Relaxed structures: amorphous Sn55Ga32In13 oxide

A learned potential made each cell by melting and quenching, and DFT then relaxed it at 0 K.

A cell of the glass, with its volume free (Ga11In5O64Sn20), relaxed in r2SCAN+rVV10:
100
Lattice="10.8092 0 0 0 10.8092 0 0 0 10.8092" pbc="T T T"
Ga 7.858 5.596 0.027
Ga 0.298 6.643 0.13
O 9.11 6.988 0.251
O 5.223 0.377 0.397
O 2.272 5.722 0.484
Sn 8.399 8.922 0.536
O 10.32 0.833 0.615
O 8.575 3.923 0.613
O 6.477 8.433 0.691
O 2.27 10.398 0.731
O 0.679 3.298 0.76
O 4.568 4.201 0.938
O 7.936 10.702 1.507
O 10.138 9.326 1.602
O 6.141 2.406 1.732
O 7.142 5.674 1.822
O 4.274 6.939 1.809
O 0.779 7.262 1.862
Ga 6.253 0.394 2.107
O 2.981 2.273 2.352
Sn 7.905 3.747 2.544
Sn 2.347 6.162 2.511
Sn 2.616 0.158 2.583
Sn 9.608 0.418 2.56
Sn 6.107 7.233 2.601
O 9.413 2.418 2.715
Sn 0.942 2.925 2.706
O 0.549 4.919 2.721
O 0.765 0.942 2.946
Sn 4.61 3.498 2.937
O 4.592 10.628 2.876
Ga 0.152 8.491 3.137
O 6.735 8.897 3.397
O 1.919 9.17 3.397
O 3.48 4.946 3.598
O 6.816 0.947 3.828
O 6.417 3.935 3.859
O 8.831 4.785 4.137
O 9.961 9.98 4.073
O 1.707 6.678 4.38
Sn 10.693 5.569 4.5
O 10.012 7.51 4.469
O 1.064 3.244 4.65
O 6.213 6.578 4.579
Sn 5.066 0.685 4.697
O 4.305 2.542 4.744
O 2.993 0.307 4.824
Ga 7.239 5.122 5.151
Ga 2.529 9.319 5.155
Ga 2.536 2.558 5.516
In 6.585 8.516 5.462
O 3.786 8.091 5.78
Sn 9.999 9.178 5.924
In 2.703 6.079 6.088
O 5.43 10.196 6.105
O 1.136 9.151 6.332
O 0.486 5.393 6.382
O 3.01 4.088 6.54
O 8.182 6.132 6.533
O 8.164 9.295 6.495
O 1.642 1.67 6.843
O 6.496 4.168 6.822
O 9.949 0.356 6.955
O 7.115 1.288 7.175
O 9.483 3.469 7.165
Ga 10.706 2.004 7.29
O 4.768 5.942 7.347
O 4.346 1.782 7.456
O 10.18 7.704 7.635
O 6.182 8.045 7.588
Ga 5.568 0.334 7.731
Sn 4.57 3.82 7.721
Sn 9.912 5.655 7.772
Sn 4.168 8.098 7.829
O 2.374 7.208 7.899
Sn 7.697 2.981 8.017
Sn 6.692 6.155 7.954
Ga 1.002 8.434 8.216
In 8.401 10.629 8.226
In 2.609 0.855 8.498
O 4.051 10.067 8.466
O 1.123 10.284 8.819
O 8.251 5.09 8.922
O 0.458 2.489 9.066
O 6.543 10.257 9.105
O 5.957 3.175 9.211
O 3.592 4.752 9.251
O 8.512 1.823 9.422
O 0.153 5.34 9.536
O 9.369 9.639 9.806
O 4.3 7.93 9.893
O 3.167 2.192 10.003
In 1.831 3.943 9.955
O 6.201 5.99 9.968
O 0.901 8.125 10.09
Ga 5.303 9.518 10.296
Sn 9.915 2.565 10.589
Sn 4.263 6.028 10.711
Sn 0.517 10.008 10.712
Sn 4.977 2.39 10.806

A cell of the glass, with its volume free (Ga11In5O62Sn19), relaxed in r2SCAN+rVV10:
97
Lattice="10.8386 0 0 0 10.8386 0 0 0 10.8386" pbc="T T T"
Sn 5.201 3.689 0.074
O 6.931 7.303 0.086
O 9.453 3.051 0.247
Ga 8.162 1.652 0.326
O 4.822 8.625 0.314
O 1.98 7.525 0.476
O 2.608 0.191 0.59
O 9.557 0.501 0.646
O 7.036 4.361 0.636
O 4.378 5.492 0.811
Ga 0.114 1.988 1.093
In 0.014 6.993 1.223
Sn 3.105 9.137 1.232
O 9.225 5.745 1.315
O 10.107 8.92 1.446
O 1.94 2.975 1.45
Sn 5.584 6.981 1.493
O 4.735 2.444 1.685
Sn 8.743 3.949 2.038
O 7.686 2.147 2.134
Sn 2.913 1.388 2.221
O 0.864 0.752 2.398
O 1.197 5.871 2.47
O 3.986 7.741 2.532
O 4.029 10.55 2.535
O 10.493 3.102 2.626
Ga 0.039 10.009 2.669
O 6.414 5.873 2.869
O 1.569 8.856 2.927
Ga 6.057 2.168 2.964
Sn 1.431 3.933 3.159
Ga 2.721 6.641 3.233
O 3.249 4.899 3.49
O 8.785 4.535 3.923
O 2.706 2.364 4.014
O 9.811 9.877 4.175
O 5.718 0.894 4.324
Ga 4.538 10.263 4.303
O 6.137 3.406 4.415
Sn 7.235 5.539 4.669
O 7.967 7.357 4.772
Ga 1.669 8.884 4.842
O 5.496 8.86 4.826
O 0.819 4.383 5.007
O 2.808 10.401 5.004
In 4.219 4.114 5.057
O 0.29 7.261 5.051
O 2.786 7.26 5.059
O 8.402 1.838 5.223
Ga 6.586 1.942 5.642
O 5.438 5.789 5.58
Sn 9.456 8.238 5.596
Sn 9.661 0.384 5.688
O 0.189 1.759 5.664
In 9.728 3.582 5.701
In 2.251 1.474 5.941
Sn 4.828 7.573 6.102
Sn 1.416 5.93 6.192
O 0.442 9.542 6.24
O 7.925 4.556 6.344
O 4.162 2.508 6.401
O 8.363 9.898 6.4
O 3.144 5.056 6.774
O 3.566 8.578 7.227
O 10.751 4.996 7.295
O 6.66 1.892 7.454
O 9.059 7.741 7.527
O 2.255 0.236 7.592
O 6.15 7.752 7.713
O 1.807 2.849 7.828
O 1.13 7.223 7.84
Ga 7.525 9.074 7.934
Sn 1.689 9.156 7.902
O 9.466 2.732 7.989
Sn 3.709 3.526 8.108
In 7.571 3.725 8.202
O 5.79 10.097 8.453
Sn 10.173 6.462 8.582
Ga 5.792 1.009 8.841
Sn 0.223 3.427 8.924
O 5.579 4.064 8.906
O 3.91 6.658 9.083
Sn 4.695 8.492 9.081
O 4.077 1.684 9.223
O 8.647 5.271 9.198
O 0.498 10.096 9.293
O 8.163 9.963 9.403
Sn 2.288 0.691 9.515
O 2.956 9.475 9.54
O 0.748 5.226 9.867
O 3.228 3.948 10.039
O 0.826 1.927 10.143
O 9.977 7.578 10.186
O 6.605 1.892 10.269
Sn 2.73 5.872 10.397
Sn 9.766 9.616 10.403
Ga 7.978 5.871 10.785

A cell of the glass, with its volume free (Ga12In4O64Sn20), relaxed in r2SCAN+rVV10:
100
Lattice="10.7995 0 0 0 10.7995 0 0 0 10.7995" pbc="T T T"
O 5.699 5.518 0.059
Ga 0.49 2.369 0.2
O 7.456 8.908 0.275
O 1.903 8.468 0.374
O 9.711 6.998 0.626
O 0.575 4.103 0.751
O 5.142 8.174 0.806
O 9.54 1.909 0.998
O 5.436 2.973 1.046
O 9.961 9.686 1.242
Sn 3.933 1.536 1.436
Sn 1.286 10.086 1.408
O 6.503 0.067 1.711
In 9.103 3.783 1.882
O 3.231 5.698 1.89
O 3.155 10.592 1.895
In 5.185 4.87 1.969
In 3.291 7.853 1.966
Ga 9.377 0.44 2.121
Ga 6.22 8.984 2.167
O 2.712 2.782 2.419
Sn 1.576 4.593 2.401
Sn 9.445 7.131 2.554
O 0.358 0.587 2.713
O 8.31 5.528 2.8
O 0.54 6.365 2.836
O 7.195 3.282 2.931
O 1.633 8.793 2.946
Ga 6.604 1.519 2.996
O 7.734 8.332 3.018
O 10.728 3.682 3.228
O 4.819 1.583 3.34
O 4.833 8.504 3.299
O 8.255 0.793 3.593
O 5.395 5.252 3.918
O 9.913 8.236 4.165
Ga 3.314 2.438 4.254
Ga 0.79 0.399 4.437
O 2.234 4.21 4.352
Sn 7.299 4.718 4.491
O 2.946 7.11 4.493
Sn 1.023 7.615 4.495
O 2.468 0.962 4.974
Ga 10.69 3.909 5.037
O 8.81 3.518 5.086
Ga 4.563 8.231 5.103
Sn 8.101 8.513 5.077
Sn 3.651 5.304 5.223
O 10.632 1.688 5.34
O 7.755 6.485 5.35
O 0.128 5.956 5.445
O 0.964 9.582 5.441
O 6.287 9.072 5.542
Sn 8.625 1.488 5.599
O 4.321 3.347 5.573
O 8.888 10.249 5.944
O 6.625 1.399 6.018
O 4.839 6.659 6.131
O 3.914 9.586 6.225
O 6.768 4.441 6.493
Sn 2.298 10.613 6.729
O 0.559 3.734 6.755
O 2.588 5.623 6.962
O 8.728 7.98 7.005
In 5.738 10.364 7.047
Sn 5.601 2.886 7.072
O 0.948 7.867 7.312
Sn 10.194 9.279 7.324
Sn 0.603 5.66 7.382
Sn 7.749 6.17 7.397
O 0.379 0.14 7.542
O 9.061 2.024 7.479
Ga 0.259 2.053 7.526
O 2.211 1.703 7.658
O 4.748 1.198 7.92
Ga 4.159 6.163 7.879
O 9.382 5.184 8.014
O 4.458 4.25 8.207
O 5.995 6.505 8.307
O 2.648 9.913 8.656
O 6.076 9.362 8.896
O 6.645 2.982 8.951
O 3.557 7.193 9.247
Sn 3.098 1.012 9.309
O 10.642 2.606 9.305
Sn 1.742 8.047 9.253
O 10.482 8.984 9.324
Sn 8.609 2.574 9.358
O 0.619 6.179 9.35
O 8.153 7 9.452
O 8.107 0.702 9.824
Ga 9.594 5.753 9.918
Sn 5.099 3.766 10.006
Sn 6.167 7.479 10.018
O 3.336 2.732 10.374
Sn 6.5 10.623 10.42
O 4.657 0.527 10.564
O 8.681 4.233 10.601
Ga 9.234 8.617 10.592
O 1.511 0.838 10.796

A cell of the glass, with its volume free (Ga11In5O62Sn19), relaxed in r2SCAN+rVV10:
97
Lattice="10.5632 0 0 0 10.5632 0 0 0 10.5632" pbc="T T T"
O 5.183 1.432 0.041
O 3.365 3.121 0.042
O 1.408 4.805 0.106
O 10.202 7.194 0.144
O 6.923 3.67 0.311
O 7.35 6.722 0.259
Sn 0.513 10.552 0.344
O 2.924 6.896 0.549
Sn 8.62 2.66 0.723
O 4.27 9.46 0.796
Sn 1.516 2.93 0.903
Sn 6.04 10.424 0.925
O 4.778 4.943 0.963
Sn 8.496 8.193 1.022
O 2.319 1.012 1.144
Ga 5.144 3.057 1.085
O 10.385 1.759 1.293
O 1.452 9.007 1.41
Ga 6.253 5.881 1.493
O 9.537 9.804 1.531
O 7.451 1.222 1.585
Ga 0.592 7.393 1.796
O 5.231 7.308 2.055
O 9.243 3.829 2.328
O 7.105 9.159 2.265
Ga 3.454 6.709 2.417
O 9.361 7.087 2.587
In 2.884 10.131 2.554
O 5.008 0.027 2.878
O 5.021 2.875 2.903
O 1.643 3.281 2.864
O 7.032 5.093 2.919
O 1.629 6.434 2.875
In 8.433 0.225 3.174
Ga 10.475 3.002 3.465
O 3.491 8.345 3.623
Sn 5.549 8.567 3.585
O 3.936 5.424 3.668
Sn 8.834 5.458 3.752
O 9.951 1.405 4.139
Ga 5.308 1.519 4.078
O 1.605 10.095 4.312
O 7.16 1.459 4.405
In 2.04 4.936 4.413
O 10.502 4.578 4.515
O 6.607 7.117 4.533
In 5.731 4.925 4.583
O 9 9.51 4.759
O 6.264 9.652 5.112
Ga 2.187 8.495 5.156
O 7.939 4.23 5.324
O 4.155 0.716 5.435
Sn 10.533 0.064 5.544
O 9.009 6.632 5.566
O 2.853 3.419 5.685
O 2.05 6.678 5.689
O 5.599 3.046 5.843
Sn 7.744 8.258 5.801
Ga 2.719 1.645 6.181
Sn 7.423 2.135 6.242
O 4.809 5.613 6.404
O 3.617 8.676 6.397
O 0.678 8.934 6.396
O 1.089 1.194 6.768
Sn 5.123 9.987 6.844
O 9.155 0.987 6.934
Sn 9.019 5.083 6.906
O 10.527 3.82 7.131
Sn 4.222 3.828 7.174
Sn 3.384 6.812 7.2
O 6.179 8.254 7.172
O 6.694 0.597 7.484
O 8.652 8.712 7.611
O 3.627 1.977 7.839
O 7.963 3.247 7.804
O 2.793 5.037 8.137
Sn 0.092 8.225 8.14
O 7.548 5.737 8.216
O 10.22 6.267 8.192
Sn 10.186 2.297 8.281
O 2 7.645 8.577
Ga 8.248 10.416 8.555
O 4.422 10.007 8.754
O 5.155 4.17 8.911
O 4.518 7.034 9.046
In 6.636 7.471 8.958
Ga 6.976 4.18 9.075
O 10.056 9.716 9.346
Sn 3.373 1.131 9.635
O 8.828 1.39 9.578
O 1.139 1.943 9.592
O 2.064 10.126 9.588
O 9.483 3.923 9.883
Ga 10.443 5.495 9.874
Sn 3.294 8.533 9.899
Sn 3.453 5.197 10.028
O 7.273 9.38 10.063

A cell of the glass, with its volume free (Ga11In5O64Sn20), relaxed in r2SCAN+rVV10:
100
Lattice="10.8464 0 0 0 10.8464 0 0 0 10.8464" pbc="T T T"
O 1.997 1.426 0.104
Ga 3.496 0.195 0.371
Ga 0.7 8.547 0.399
O 4.503 1.958 0.551
O 2.255 9.626 0.677
O 5.82 10.54 0.68
O 8.123 9.005 0.759
O 7.028 2.654 0.879
Ga 6.254 8.63 0.9
O 10.349 7.015 1.133
Ga 4.023 6.192 1.243
O 3.455 4.303 1.441
Ga 7.3 4.561 1.367
O 5.839 5.671 1.438
O 4.6 8.038 1.511
Sn 8.912 2.136 1.603
O 9.248 4.102 1.745
O 2.12 7.278 1.671
O 10.597 9.491 1.836
O 3.738 0.009 2.329
O 10.808 1.571 2.262
In 5.579 1.06 2.369
Sn 9.004 8.322 2.44
O 7.777 0.719 2.498
Sn 3.127 8.955 2.519
O 1.141 4.419 2.745
Sn 0.679 6.299 2.681
O 7.076 7.792 2.748
O 4.038 5.892 3.231
Ga 6.034 6.203 3.261
Sn 0.192 10.747 3.318
Sn 3.321 3.917 3.406
O 7.22 4.708 3.354
O 4.888 2.589 3.682
O 10.194 7.38 3.793
O 2.168 2.375 3.9
O 9.044 2.477 3.872
Sn 0.282 2.972 3.933
O 1.598 9.506 3.942
O 9.286 9.901 4.078
O 4.145 8.482 4.318
O 6.124 0.035 4.355
O 1.792 6.771 4.371
Sn 8.091 0.685 4.545
O 0.047 1.106 4.985
Sn 8.141 3.961 4.964
O 10.294 4.521 4.96
O 5.595 6.101 5.109
O 3.066 4.705 5.255
Sn 0.686 8.143 5.277
Ga 5.209 1.835 5.361
O 7.022 2.281 5.44
Sn 3.63 6.705 5.414
Sn 5.418 9.423 5.574
O 7.249 8.507 5.844
O 8.179 5.699 5.972
O 4.542 0.23 6.343
Ga 6.709 6.759 6.399
O 8.294 0.205 6.528
O 2.287 8.04 6.508
O 10.284 7.275 6.572
Ga 0.621 0.793 6.746
O 0.24 9.718 6.66
O 2.012 2.048 6.758
O 4.497 2.769 6.777
O 4.945 7.905 6.819
O 8.983 3.357 6.851
Sn 9.998 5.251 6.915
In 9.011 9.03 6.85
Sn 2.822 3.935 7.04
O 1.043 4.816 7.543
O 3.521 5.836 7.586
Sn 3.585 1.232 7.87
Sn 8.343 1.753 7.901
O 10.303 1.303 8.088
O 6.475 6.136 8.131
Sn 1.866 8.946 8.232
O 1.88 0.081 8.304
O 6.646 2.436 8.655
O 8.513 8.314 8.724
O 9.482 5.618 8.794
Sn 4.795 7.101 8.847
O 3.195 3.083 8.907
O 3.579 8.629 9.104
In 1.875 5.878 9.205
O 4.477 0.389 9.408
Ga 7.814 6.631 9.379
O 7.908 0.333 9.494
O 0.948 7.686 9.495
In 0.283 0.986 9.967
Ga 8.74 9.612 10.002
O 6.266 7.731 10.104
O 10.578 9.856 10.072
Sn 6.176 1.301 10.223
O 3.736 5.972 10.227
O 1.177 4.416 10.513
O 9.677 2.353 10.567
In 9.927 4.601 10.621
Sn 2.844 3.205 10.837
O 8.051 5.527 10.821
